Relaxed structures: Ba2OFAt

One point defect at a time was put into Ba2OFAt: F vacancy; Ba vacancy (3-fold site); Ba vacancy (5-fold site). The perfect cell has 30 atoms. Its lattice was held, and the atoms relaxed.

Ba2OFAt (C2/m), relaxed in PBEsol:
{"group": "C2/m", "cell": {"a": 14.181, "b": 4.338, "c": 10.705, "beta": 119.69}, "sites": [["At", "4i", 0.17, 0.5, 0.6305], ["Ba", "4i", 0.0342, 0, 0.2958], ["Ba", "4i", 0.1504, 0.5, 0.0588], ["F", "4i", 0.1547, 0, 0.9341], ["O", "4i", 0.0318, 0.5, 0.1726]]}

A neutral F vacancy in Ba2OFAt (C2/m), 30-atom cell, spin-polarized, relaxed in PBEsol:
29
Lattice="-7.0904 -6.507 -0.0133 -7.0904 6.507 -0.0133 5.3199 0 -9.2896" pbc="T T T"
Ba 0.028 -4.367 -8.739
F -4.314 -2.169 -8.686
Ba 0.028 0.029 -8.739
F 2.764 -0.009 -8.686
F -4.326 2.178 -8.699
Ba 0.063 4.338 -8.746
O -2.24 -4.354 -7.698
O -2.24 0.016 -7.698
O -2.232 4.338 -7.698
Ba -2.84 -2.169 -6.56
Ba -9.954 -0.004 -6.564
Ba -2.863 2.173 -6.551
At 0.956 -2.169 -5.878
At -6.135 0.003 -5.871
At 0.955 2.166 -5.858
At -9.813 -2.169 -3.453
At -2.735 -0.018 -3.415
At -9.825 2.187 -3.428
Ba -6.072 -2.169 -2.81
Ba 1.096 0.001 -2.752
Ba -5.995 2.168 -2.765
O -6.608 -4.329 -1.618
O -6.608 -0.009 -1.618
O -6.626 4.338 -1.607
F -11.618 -0.009 -0.659
Ba -8.906 -4.337 -0.561
Ba -8.906 -0.001 -0.561
F -4.527 2.178 -0.646
Ba -8.875 4.338 -0.552

A neutral Ba vacancy (3-fold site) in Ba2OFAt (C2/m), 30-atom cell, spin-polarized, relaxed in PBEsol:
29
Lattice="-7.0904 -6.507 -0.0133 -7.0904 6.507 -0.0133 5.3199 0 -9.2896" pbc="T T T"
F -4.4 -2.169 -8.935
Ba 0.115 -4.299 -8.708
Ba 0.115 -0.039 -8.708
F -4.394 2.217 -8.663
Ba 0.077 4.338 -8.678
F 2.696 -0.048 -8.65
O -2.078 -4.996 -8.042
O -2.078 0.658 -8.042
O -2.267 4.338 -7.634
Ba -9.986 -0.067 -6.526
Ba -2.896 2.236 -6.513
At -6.253 0.054 -5.786
At 0.838 2.115 -5.773
At -6.091 4.338 -5.785
At -9.751 -2.169 -3.442
At -2.699 0.006 -3.415
At -9.789 2.163 -3.428
Ba -5.977 -2.169 -2.775
Ba 1.083 -0.009 -2.692
Ba -6.007 2.178 -2.705
O -6.622 -4.278 -1.607
O -6.622 -0.06 -1.607
O -6.597 4.338 -1.573
F -4.507 -2.169 -0.671
Ba -8.965 -4.358 -0.559
F -11.654 0.023 -0.596
Ba -8.965 0.02 -0.559
F -4.564 2.146 -0.582
Ba -8.906 4.338 -0.547

A neutral Ba vacancy (5-fold site) in Ba2OFAt (C2/m), 30-atom cell, spin-polarized, relaxed in PBEsol:
29
Lattice="-7.0904 -6.507 -0.0133 -7.0904 6.507 -0.0133 5.3199 0 -9.2896" pbc="T T T"
Ba 0.07 4.338 -8.87
Ba 0.139 -4.299 -8.776
Ba 0.139 -0.039 -8.776
F -4.329 -2.169 -8.748
F 2.722 0.104 -8.481
F -4.368 2.065 -8.494
O -2.193 -4.313 -7.718
O -2.193 -0.025 -7.718
O -1.856 4.338 -7.232
Ba -2.848 -2.169 -6.598
Ba -9.956 0.054 -6.542
Ba -2.865 2.115 -6.528
At -6.212 -0.042 -5.897
At 0.878 2.211 -5.884
At 0.913 -2.169 -5.831
At -2.778 -4.307 -3.482
At -2.778 -0.031 -3.482
At -9.826 -2.169 -3.418
Ba -6.055 -2.169 -2.792
Ba 1.064 0.041 -2.81
Ba -6.027 2.128 -2.823
O -6.384 4.338 -1.806
O -6.665 -4.374 -1.668
O -6.665 0.036 -1.668
F -4.791 -2.169 -0.66
F -11.635 0.03 -0.684
F -4.544 2.139 -0.671
Ba -8.935 -4.423 -0.553
Ba -8.935 0.085 -0.553
